Relaxed structures: TaO2

In TaO2, one Ta atom in 8 was replaced by Sc, V or Nb. All runs used one cell of 24 atoms, in which the atoms and the lattice relaxed.

Sc substituting for Ta in TaO2 (I41/a), 1 in 8, relaxed in r2SCAN:
24
Lattice="0.0018 -0.0073 -6.0298 4.8458 -4.8336 -3.0223 -4.8367 -4.8262 -3.0194" pbc="T T T"
Ta -0.001 -7.278 -9.667
O -1.44 -5.873 -9.67
O 1.086 -6.154 -8.401
Ta -2.444 -4.858 -8.258
O -1.041 -8.354 -8.196
Ta 2.484 -4.741 -8.131
Ta 0.069 -7.25 -6.927
O -1.387 -5.818 -6.889
O -3.423 -3.863 -6.851
O 3.543 -5.896 -6.849
O 1.316 -3.747 -6.769
Ta -0.158 -2.356 -6.796
Ta 2.367 -4.901 -5.471
O 0.963 -1.422 -5.353
O -0.967 -8.158 -5.327
Sc -2.381 -4.857 -5.254
O 0.952 -6.277 -5.24
O -0.942 -3.38 -5.245
O 3.361 -5.798 -3.76
O 1.485 -3.839 -3.822
O -3.384 -3.821 -3.677
Ta 0.125 -2.486 -3.749
O -1 -3.413 -2.335
O 0.948 -1.465 -2.22

Sc substituting for Ta in TaO2 (I41/a), 1 in 8, relaxed in PBEsol:
24
Lattice="0.0099 -0.0122 -6.0344 4.8343 -4.8091 -3.035 -4.8054 -4.7899 -3.0191" pbc="T T T"
Ta -0.007 -7.247 -9.704
O -1.437 -5.858 -9.684
O 1.067 -6.114 -8.451
Ta -2.434 -4.844 -8.261
O -0.968 -8.308 -8.171
Ta 2.463 -4.709 -8.151
Ta 0.111 -7.178 -6.916
O -1.356 -5.773 -6.889
O 3.558 -5.848 -6.918
O -3.409 -3.847 -6.854
Ta -0.166 -2.384 -6.818
O 1.328 -3.736 -6.718
Ta 2.41 -4.879 -5.466
O -0.952 -8.082 -5.361
O 0.95 -1.425 -5.387
Sc -2.36 -4.819 -5.259
O 0.972 -6.249 -5.227
O -0.926 -3.366 -5.233
O 1.513 -3.807 -3.867
O 3.352 -5.764 -3.726
O -3.347 -3.78 -3.681
Ta 0.143 -2.452 -3.749
O -0.983 -3.407 -2.376
O 0.942 -1.456 -2.197

V substituting for Ta in TaO2 (I41/a), 1 in 8, spin-polarized, relaxed in r2SCAN:
24
Lattice="-0.0001 -0.0027 -5.9932 4.8253 -4.8262 -2.9987 -4.8252 -4.826 -2.9988" pbc="T T T"
Ta -0.042 -7.249 -9.63
O 1.093 -6.18 -8.364
O -1.059 -8.336 -8.163
Ta -2.416 -4.824 -8.172
Ta 2.479 -4.753 -8.108
Ta 0.063 -7.252 -6.892
O 3.516 -5.899 -6.805
O -1.376 -5.815 -6.828
O -3.436 -3.851 -6.803
O 1.302 -3.752 -6.805
Ta -0.107 -2.312 -6.662
Ta 2.339 -4.893 -5.451
O -0.972 -8.165 -5.309
O 0.934 -6.271 -5.221
V -2.401 -4.84 -5.232
O -0.94 -3.361 -5.215
O 0.983 -1.429 -5.224
O 3.355 -5.787 -3.806
O 1.462 -3.86 -3.81
O -3.374 -3.831 -3.656
Ta 0.099 -2.509 -3.666
O -1.446 -5.834 -3.63
O -1 -3.383 -2.228
O 0.945 -1.473 -2.217

V substituting for Ta in TaO2 (I41/a), 1 in 8, spin-polarized, relaxed in PBEsol:
24
Lattice="0.0016 0.0001 -5.9551 4.8184 -4.8095 -2.9788 -4.8055 -4.7982 -2.9762" pbc="T T T"
Ta -0.073 -7.212 -9.597
O 1.076 -6.154 -8.354
O -1.031 -8.281 -8.084
Ta -2.4 -4.8 -8.068
Ta 2.47 -4.745 -8.085
Ta 0.105 -7.209 -6.836
O 3.529 -5.866 -6.794
O 1.299 -3.74 -6.793
O -1.352 -5.782 -6.722
O -3.438 -3.828 -6.717
Ta -0.097 -2.318 -6.588
Ta 2.355 -4.861 -5.42
O -0.947 -8.133 -5.305
O 0.946 -6.25 -5.173
V -2.396 -4.804 -5.191
O -0.96 -3.373 -5.16
O 0.994 -1.421 -5.185
O 3.349 -5.779 -3.809
O 1.47 -3.834 -3.815
O -1.462 -5.796 -3.632
O -3.337 -3.812 -3.641
Ta 0.1 -2.483 -3.609
O -0.997 -3.377 -2.208
O 0.969 -1.433 -2.182

Nb substituting for Ta in TaO2 (I41/a), 1 in 8, relaxed in r2SCAN:
24
Lattice="0.0014 -0.0009 -5.963 4.8744 -4.8653 -2.9834 -4.8229 -4.8151 -2.9811" pbc="T T T"
Ta -0.074 -7.204 -9.558
O 1.102 -6.16 -8.308
O -1.006 -8.375 -8.093
Ta -2.461 -4.915 -8.04
Ta 2.508 -4.76 -8.041
Ta 0.17 -7.331 -6.846
O 3.585 -5.92 -6.782
O -3.536 -3.76 -6.808
Ta -0.111 -2.36 -6.834
O -1.266 -5.905 -6.712
O 1.317 -3.781 -6.637
Ta 2.392 -4.939 -5.378
Nb -2.335 -4.748 -5.389
O -0.946 -8.192 -5.277
O 0.979 -1.475 -5.264
O 1.002 -6.304 -5.17
O -0.95 -3.368 -5.153
O 1.495 -3.847 -3.767
O 3.402 -5.854 -3.687
O -1.438 -5.843 -3.723
O -3.355 -3.825 -3.669
Ta 0.136 -2.474 -3.589
O -1.041 -3.512 -2.337
O 1.066 -1.322 -2.104

Nb substituting for Ta in TaO2 (I41/a), 1 in 8, relaxed in PBEsol:
24
Lattice="0.0016 0.0011 -5.983 4.8377 -4.8222 -2.9919 -4.7889 -4.775 -2.9892" pbc="T T T"
Ta -0.087 -7.166 -9.598
O 1.062 -6.094 -8.363
O -0.975 -8.304 -8.085
Ta -2.422 -4.885 -8.069
Ta 2.467 -4.702 -8.08
Ta 0.184 -7.243 -6.857
O -3.519 -3.739 -6.875
O 3.562 -5.848 -6.849
Ta -0.124 -2.366 -6.847
O -1.245 -5.838 -6.675
O 1.301 -3.767 -6.614
Ta 2.397 -4.906 -5.384
Nb -2.347 -4.697 -5.395
O -0.943 -8.111 -5.313
O 0.976 -1.477 -5.304
O 1.001 -6.261 -5.163
O -0.95 -3.328 -5.152
O -1.445 -5.795 -3.768
O 1.5 -3.812 -3.807
O 3.357 -5.802 -3.669
O -3.314 -3.793 -3.65
Ta 0.144 -2.426 -3.613
O -1.007 -3.493 -2.375
O 1.029 -1.303 -2.079
